Relaxed point defects in Hf2CuAs (P21/m)

Each is one defect in a periodic cell, named by the atoms that it adds and removes. Nearby atoms may have rearranged, and its site needn't be the most stable one. Unless it was free, the lattice is the bulk crystal's, which may come from another functional.

One interstitial O atom (As12Cu12Hf24O), relaxed in r2SCAN with the lattice free:
49
Lattice="-5.3204 -7.3703 -0.0078 2.6453 -7.368 -7.1409 2.6696 -7.3686 7.1497" pbc="T T T"
Cu 1.31 -8.294 -5.501
As -0.073 -13.808 -5.038
As -0.122 -10.143 -5.05
Hf -2.664 -13.842 -4.121
Hf -2.688 -10.136 -4.099
Hf 2.651 -10.126 -4.097
Hf -0.075 -15.66 -3.013
Hf -0.023 -11.965 -3.031
Hf -0.048 -8.298 -2.989
As -2.559 -12.021 -2.088
As 2.712 -11.982 -2.054
As -2.591 -8.292 -2.068
As 2.681 -8.288 -2.049
Cu 1.21 -17.551 -1.482
Cu 1.217 -13.78 -1.481
Cu -3.983 -10.219 -1.525
Cu 1.237 -10.148 -1.485
Cu 1.227 -6.426 -1.484
Hf -1.296 -17.485 -0.499
Hf 4.04 -13.89 -0.499
Hf -1.282 -13.842 -0.495
Hf -1.291 -10.129 -0.486
Hf -1.291 -6.46 -0.486
Hf -1.272 -2.683 -0.507
Hf 1.239 -19.362 0.524
Hf 1.255 -15.659 0.51
Hf 1.245 -11.987 0.524
Hf 1.246 -8.292 0.519
Hf 1.244 -4.577 0.521
Hf -4.037 -8.295 0.563
Cu -1.27 -15.664 1.518
Cu -1.272 -11.982 1.511
Cu 4.049 -11.989 1.507
Cu -1.272 -8.29 1.508
Cu -1.274 -4.588 1.494
As -2.744 -13.81 2.049
As 2.556 -13.806 2.114
As -2.717 -10.143 2.114
As 2.582 -10.144 2.065
Hf 0.02 -10.134 3.021
Hf 0.015 -6.428 3.028
Hf -0.015 -13.824 3.053
Hf -2.692 -12.011 4.125
Hf 2.656 -11.954 4.126
Hf 2.61 -8.284 4.094
As -0.108 -8.293 5.011
As 0.119 -11.928 5.064
Cu -1.31 -13.727 5.622
O 2.491 -8.288 6.207
